Relaxed structures from a DFT study of the L12 Al3Sc(111) / Si-terminated fluorite CoSi2(111) junction

They can include metastable forms and reference structures, such as a clean host or a free molecule. Learned potentials proposed many of the starting structures, and made any amorphous part.

One of the parted halves (28 Co and 56 Si atoms), relaxed in r2SCAN with the first 42 atoms held:
84
Lattice="9.9773 0 0 -4.9886 8.6406 0 0 0 36" pbc="T T F"
Si 5.472 0.413 24.035
Si 1.909 1.648 24.035
Si -1.654 2.882 24.035
Si 4.76 4.116 24.035
Si 1.196 5.351 24.035
Si -2.367 6.585 24.035
Si 4.047 7.82 24.035
Co 3.334 0.002 24.795
Co -0.229 1.236 24.795
Co 6.185 2.471 24.795
Co 2.622 3.705 24.795
Co -0.942 4.939 24.795
Co 5.472 6.174 24.795
Co 1.909 7.408 24.795
Si 7.61 0.825 25.555
Si 4.047 2.059 25.555
Si 0.484 3.294 25.555
Si 6.898 4.528 25.555
Si 3.334 5.762 25.555
Si -0.229 6.997 25.555
Si -3.792 8.231 25.555
Si 3.334 0.002 27.096
Si -0.229 1.236 27.096
Si 6.185 2.471 27.096
Si 2.622 3.705 27.096
Si -0.942 4.939 27.096
Si 5.472 6.174 27.096
Si 1.909 7.408 27.096
Co 7.61 0.825 27.856
Co 4.047 2.059 27.856
Co 0.484 3.294 27.856
Co 6.898 4.528 27.856
Co 3.334 5.762 27.856
Co -0.229 6.997 27.856
Co -3.792 8.231 27.856
Si 5.472 0.413 28.616
Si 1.909 1.648 28.616
Si -1.654 2.882 28.616
Si 4.76 4.116 28.616
Si 1.196 5.351 28.616
Si -2.367 6.585 28.616
Si 4.047 7.82 28.616
Si -0.234 1.231 18.053
Si 6.18 2.465 18.053
Si 2.617 3.7 18.053
Si -0.947 4.934 18.053
Si 5.468 6.169 18.052
Si 1.904 7.403 18.053
Si -1.659 8.637 18.053
Co 7.607 0.82 18.696
Co 4.044 2.054 18.696
Co 0.48 3.288 18.697
Co 6.894 4.522 18.696
Co 3.331 5.757 18.696
Co -0.232 6.991 18.696
Co -3.796 8.226 18.696
Si 5.47 0.408 19.441
Si 1.907 1.643 19.442
Si -1.657 2.877 19.442
Si 4.757 4.111 19.441
Si 1.194 5.345 19.442
Si -2.369 6.58 19.441
Si 4.045 7.814 19.442
Si 7.606 0.822 20.98
Si 4.043 2.056 20.979
Si 0.479 3.29 20.98
Si 6.893 4.525 20.979
Si 3.33 5.759 20.979
Si -0.233 6.993 20.979
Si -3.796 8.228 20.979
Co 5.469 0.411 21.743
Co 1.906 1.645 21.743
Co -1.657 2.879 21.743
Co 4.757 4.113 21.743
Co 1.193 5.348 21.743
Co -2.37 6.582 21.743
Co 4.044 7.817 21.743
Si -0.231 1.234 22.48
Si 6.183 2.468 22.48
Si 2.62 3.702 22.48
Si -0.943 4.937 22.48
Si 5.471 6.171 22.481
Si 1.907 7.406 22.48
Si -1.656 8.64 22.48
